Relaxed structures: R32 Ni3Se2(01-12) on P-421m BaTe3(100)

6 cells of Ni3Se2(01-12) on 4 of BaTe3(100), with [01-1-1] along [010]; the film is strained by −1.0% and −4.9% in the plane and +3.2% along its normal. The learned potential PET-MAD placed the film on the substrate, for up to three pairs of terminations. DFT then relaxed up to 6 Å on each side of the interface, with the rest of the substrate held and the rest of the film rigid, and the same atoms of each slab alone.

The interface (24 Ba, 72 Ni, 48 Se and 72 Te atoms), relaxed in r2SCAN+rVV10:
216
Lattice="0 7.9709 0 -17.7055 0 0 0 0 50.4" pbc="T T F"
Te -15.527 1.982 7.038
Te -11.101 1.982 7.038
Te -6.675 1.982 7.038
Te -2.248 1.982 7.038
Te -13.775 0.34 8.476
Te -9.348 0.34 8.476
Te -4.922 0.34 8.476
Te -0.496 0.34 8.476
Ba -17.702 3.974 9.038
Ba -13.275 3.974 9.038
Ba -8.849 3.974 9.038
Ba -4.423 3.974 9.038
Te -15.452 6.573 10.099
Te -11.026 6.573 10.099
Te -6.599 6.573 10.099
Te -2.173 6.573 10.099
Te -15.483 2.357 11.164
Te -11.057 2.357 11.164
Te -6.63 2.357 11.164
Te -2.204 2.357 11.164
Ba -13.279 0 12.714
Ba -8.853 0 12.714
Ba -4.426 0 12.714
Ba 0 0 12.714
Te -17.168 3.985 12.714
Te -12.742 3.985 12.714
Te -8.316 3.985 12.714
Te -3.889 3.985 12.714
Te -15.508 5.586 14.314
Te -11.082 5.586 14.314
Te -6.655 5.586 14.314
Te -2.229 5.586 14.314
Te -15.476 1.601 15.098
Te -11.05 1.601 15.098
Te -6.624 1.601 15.098
Te -2.197 1.601 15.098
Te -13.816 0 16.699
Te -9.39 0 16.699
Te -4.964 0 16.699
Te -0.537 0 16.699
Ba -13.279 3.985 16.699
Ba -8.853 3.985 16.699
Ba -4.426 3.985 16.699
Ba 0 3.985 16.699
Te -15.476 6.37 18.3
Te -11.05 6.37 18.3
Te -6.624 6.37 18.3
Te -2.197 6.37 18.3
Te -15.508 2.385 19.084
Te -11.082 2.385 19.084
Te -6.655 2.385 19.084
Te -2.229 2.385 19.084
Ba -13.279 0 20.684
Ba -8.853 0 20.684
Ba -4.426 0 20.684
Ba 0 0 20.684
Te -17.168 3.985 20.684
Te -12.742 3.985 20.684
Te -8.316 3.985 20.684
Te -3.889 3.985 20.684
Te -15.508 5.586 22.285
Te -11.082 5.586 22.285
Te -6.655 5.586 22.285
Te -2.229 5.586 22.285
Te -15.476 1.601 23.069
Te -11.05 1.601 23.069
Te -6.624 1.601 23.069
Te -2.197 1.601 23.069
Te -13.816 0 24.67
Te -9.39 0 24.67
Te -4.964 0 24.67
Te -0.537 0 24.67
Ba -13.279 3.985 24.67
Ba -8.853 3.985 24.67
Ba -4.426 3.985 24.67
Ba 0 3.985 24.67
Te -2.2 6.316 26.376
Te -11.063 6.38 26.355
Te -6.64 6.421 26.36
Te -15.476 6.305 26.458
Te -11.214 2.385 26.843
Te -15.583 2.194 26.905
Te -2.203 2.304 27.058
Te -6.456 2.541 27.122
Ba -8.844 0.529 28.297
Te -12.769 4.113 28.292
Te -16.744 4.199 28.387
Ba -4.44 0.05 28.471
Te -8.172 4.334 28.483
Ba -17.679 7.963 28.532
Ba -13.182 0.195 28.641
Te -3.46 4.107 28.692
Te -10.338 5.995 30.094
Te -1.522 4.983 30.772
Se -11.022 1.982 30.885
Se -16.275 2.01 31.16
Se -4.489 2.002 31.244
Se -16.199 6.096 31.192
Se -4.698 6.085 31.201
Se -7.694 0.044 31.303
Te -7.687 3.972 31.318
Te -12.976 5.263 31.404
Ni -8.936 1.948 31.927
Ni -17.1 4.096 31.891
Ni -10.633 4.14 31.861
Ni -10.45 7.922 31.911
Ni -16.96 0.038 32.037
Ni -5.479 0.094 32.042
Ni -5.328 4.027 31.995
Ni -8.87 6.066 32.067
Ni -3.184 5.186 32.67
Ni -3.279 1.059 32.882
Ni -14.983 1.178 32.869
Ni -14.97 5.13 32.858
Ni -11.219 2.039 33.251
Ni -11.318 6.07 33.277
Ni -17.238 2.087 33.376
Ni -17.22 6.062 33.438
Ni -5.478 2.091 33.5
Ni -5.438 6.041 33.473
Se -7.71 2.148 34.113
Se -13.424 2.201 34.082
Se -1.718 2.18 34.06
Se -7.677 6.151 34.144
Se -1.707 6.207 34.122
Se -10.537 0.051 34.228
Se -10.539 4.076 34.226
Se -13.477 6.206 34.24
Se -16.481 0.089 34.346
Se -16.482 4.047 34.317
Se -4.653 4.074 34.334
Se -4.723 0.052 34.373
Ni -2.453 4.167 34.947
Ni -14.265 0.21 35.019
Ni -2.487 0.183 35.03
Ni -14.252 4.141 35.005
Ni -8.384 4.152 35.029
Ni -8.39 0.174 35.05
Ni -12.039 1.172 35.663
Ni -6.201 1.175 35.746
Ni -0.288 1.194 35.707
Ni -12.043 5.098 35.706
Ni -6.18 5.137 35.738
Ni -0.277 5.145 35.714
Ni -2.452 2.179 36.442
Ni -14.238 2.167 36.461
Ni -8.364 2.167 36.48
Ni -14.244 6.143 36.494
Ni -8.365 6.14 36.47
Ni -2.449 6.139 36.462
Se -16.459 2.228 37.188
Se -10.557 2.228 37.188
Se -4.655 2.228 37.188
Se -16.459 6.213 37.188
Se -10.557 6.213 37.188
Se -4.655 6.213 37.188
Se -13.507 0.161 37.321
Se -7.605 0.161 37.321
Se -1.703 0.161 37.321
Se -13.507 4.146 37.321
Se -7.605 4.146 37.321
Se -1.703 4.146 37.321
Ni -17.209 0.222 38.043
Ni -11.307 0.222 38.043
Ni -5.406 0.222 38.043
Ni -17.209 4.207 38.043
Ni -11.307 4.207 38.043
Ni -5.406 4.207 38.043
Ni -15.014 1.237 38.78
Ni -9.112 1.237 38.78
Ni -3.21 1.237 38.78
Ni -15.014 5.222 38.78
Ni -9.112 5.222 38.78
Ni -3.21 5.222 38.78
Ni -17.212 2.216 39.507
Ni -11.311 2.216 39.507
Ni -5.409 2.216 39.507
Ni -17.212 6.201 39.507
Ni -11.311 6.201 39.507
Ni -5.409 6.201 39.507
Se -13.519 2.38 40.182
Se -7.617 2.38 40.182
Se -1.716 2.38 40.182
Se -13.519 6.366 40.182
Se -7.617 6.366 40.182
Se -1.716 6.366 40.182
Se -16.448 0.194 40.396
Se -10.546 0.194 40.396
Se -4.644 0.194 40.396
Se -16.448 4.18 40.396
Se -10.546 4.18 40.396
Se -4.644 4.18 40.396
Ni -14.298 0.396 41.077
Ni -8.396 0.396 41.077
Ni -2.494 0.396 41.077
Ni -14.298 4.381 41.077
Ni -8.396 4.381 41.077
Ni -2.494 4.381 41.077
Ni -12.057 1.221 41.669
Ni -6.156 1.221 41.669
Ni -0.254 1.221 41.669
Ni -12.057 5.206 41.669
Ni -6.156 5.206 41.669
Ni -0.254 5.206 41.669
Ni -13.975 2.462 42.471
Ni -8.073 2.462 42.471
Ni -2.171 2.462 42.471
Ni -13.975 6.448 42.471
Ni -8.073 6.448 42.471
Ni -2.171 6.448 42.471
Se -13.416 0.468 43.38
Se -7.514 0.468 43.38
Se -1.612 0.468 43.38
Se -13.416 4.454 43.38
Se -7.514 4.454 43.38
Se -1.612 4.454 43.38

The strained slab of R32 Ni3Se2(01-12) alone (72 Ni and 48 Se atoms), relaxed in r2SCAN+rVV10:
120
Lattice="0 7.9709 0 -17.7055 0 0 0 0 25.6" pbc="T T F"
Se -16.332 1.997 6.726
Se -10.43 1.997 6.727
Se -4.529 1.997 6.727
Se -16.332 5.982 6.727
Se -10.43 5.983 6.727
Se -4.529 5.983 6.727
Ni -16.946 0.005 7.578
Ni -11.045 0.005 7.578
Ni -5.143 0.005 7.578
Ni -16.947 3.99 7.578
Ni -11.045 3.99 7.578
Ni -5.143 3.99 7.578
Ni -14.991 1.18 8.395
Ni -9.089 1.18 8.395
Ni -3.188 1.18 8.395
Ni -14.991 5.165 8.395
Ni -9.089 5.166 8.395
Ni -3.188 5.166 8.395
Ni -17.216 2.052 8.985
Ni -11.314 2.052 8.985
Ni -5.412 2.052 8.985
Ni -17.216 6.037 8.985
Ni -11.314 6.037 8.985
Ni -5.412 6.037 8.985
Se -13.488 2.229 9.653
Se -7.586 2.229 9.653
Se -1.684 2.229 9.653
Se -13.488 6.214 9.653
Se -7.586 6.214 9.653
Se -1.684 6.214 9.653
Se -16.484 0.059 9.886
Se -10.582 0.059 9.886
Se -4.68 0.059 9.886
Se -16.484 4.045 9.886
Se -10.582 4.045 9.886
Se -4.68 4.045 9.886
Ni -14.261 0.201 10.554
Ni -8.36 0.201 10.554
Ni -2.458 0.201 10.554
Ni -14.261 4.186 10.554
Ni -8.36 4.186 10.554
Ni -2.458 4.186 10.554
Ni -12.07 1.183 11.27
Ni -6.169 1.183 11.27
Ni -0.267 1.183 11.27
Ni -12.07 5.168 11.27
Ni -6.169 5.168 11.27
Ni -0.267 5.168 11.27
Ni -14.245 2.186 12.003
Ni -8.343 2.186 12.003
Ni -2.441 2.186 12.003
Ni -14.245 6.171 12.003
Ni -8.343 6.171 12.003
Ni -2.441 6.171 12.003
Se -16.449 2.248 12.734
Se -10.547 2.248 12.734
Se -4.645 2.248 12.734
Se -16.449 6.233 12.734
Se -10.547 6.233 12.734
Se -4.645 6.233 12.734
Se -13.497 0.18 12.867
Se -7.595 0.18 12.867
Se -1.693 0.18 12.867
Se -13.497 4.166 12.867
Se -7.595 4.166 12.867
Se -1.693 4.166 12.867
Ni -17.2 0.242 13.589
Ni -11.298 0.242 13.589
Ni -5.396 0.242 13.589
Ni -17.2 4.227 13.589
Ni -11.298 4.227 13.589
Ni -5.396 4.227 13.589
Ni -15.004 1.256 14.326
Ni -9.102 1.256 14.326
Ni -3.2 1.256 14.326
Ni -15.004 5.242 14.326
Ni -9.102 5.242 14.326
Ni -3.2 5.242 14.326
Ni -17.203 2.235 15.053
Ni -11.301 2.235 15.053
Ni -5.399 2.235 15.053
Ni -17.203 6.221 15.053
Ni -11.301 6.221 15.053
Ni -5.399 6.221 15.053
Se -13.51 2.4 15.728
Se -7.608 2.4 15.728
Se -1.706 2.4 15.728
Se -13.51 6.386 15.728
Se -7.608 6.386 15.728
Se -1.706 6.386 15.728
Se -16.438 0.214 15.942
Se -10.536 0.214 15.942
Se -4.634 0.214 15.942
Se -16.438 4.2 15.942
Se -10.536 4.2 15.942
Se -4.634 4.2 15.942
Ni -14.289 0.416 16.623
Ni -8.387 0.416 16.623
Ni -2.485 0.416 16.623
Ni -14.289 4.401 16.623
Ni -8.387 4.401 16.623
Ni -2.485 4.401 16.623
Ni -12.048 1.241 17.216
Ni -6.146 1.241 17.216
Ni -0.244 1.241 17.216
Ni -12.048 5.226 17.216
Ni -6.146 5.226 17.216
Ni -0.244 5.226 17.216
Ni -13.965 2.482 18.017
Ni -8.063 2.482 18.017
Ni -2.161 2.482 18.017
Ni -13.965 6.468 18.017
Ni -8.063 6.468 18.017
Ni -2.161 6.468 18.017
Se -13.407 0.488 18.926
Se -7.505 0.488 18.926
Se -1.603 0.488 18.926
Se -13.407 4.473 18.926
Se -7.505 4.473 18.926
Se -1.603 4.473 18.926
